Relaxed point defects in IrB (P-6m2)

Each is one defect in a periodic cell, named by the atoms that it adds and removes. Nearby atoms may have rearranged, and its site needn't be the most stable one. Unless it was free, the lattice is the bulk crystal's, which may come from another functional.

One interstitial H atom (B6HIr6), relaxed in r2SCAN with the lattice free:
13
Lattice="-4.6078 -2.6603 0 9.2156 0 0.0001 0 0 5.3978" pbc="T T T"
H 0.001 -1.86 0.003
Ir 3.029 -0.112 0.003
Ir 6.189 -0.112 0.003
Ir 0.001 -0.036 0.003
B -1.547 -0.966 1.398
B 1.55 -0.966 1.399
B 4.609 -0.988 1.399
Ir 0.001 -0.105 2.702
Ir 3.089 -0.078 2.702
Ir 6.129 -0.078 2.702
B -1.547 -0.966 4.005
B 1.55 -0.966 4.005
B 4.609 -0.988 4.005
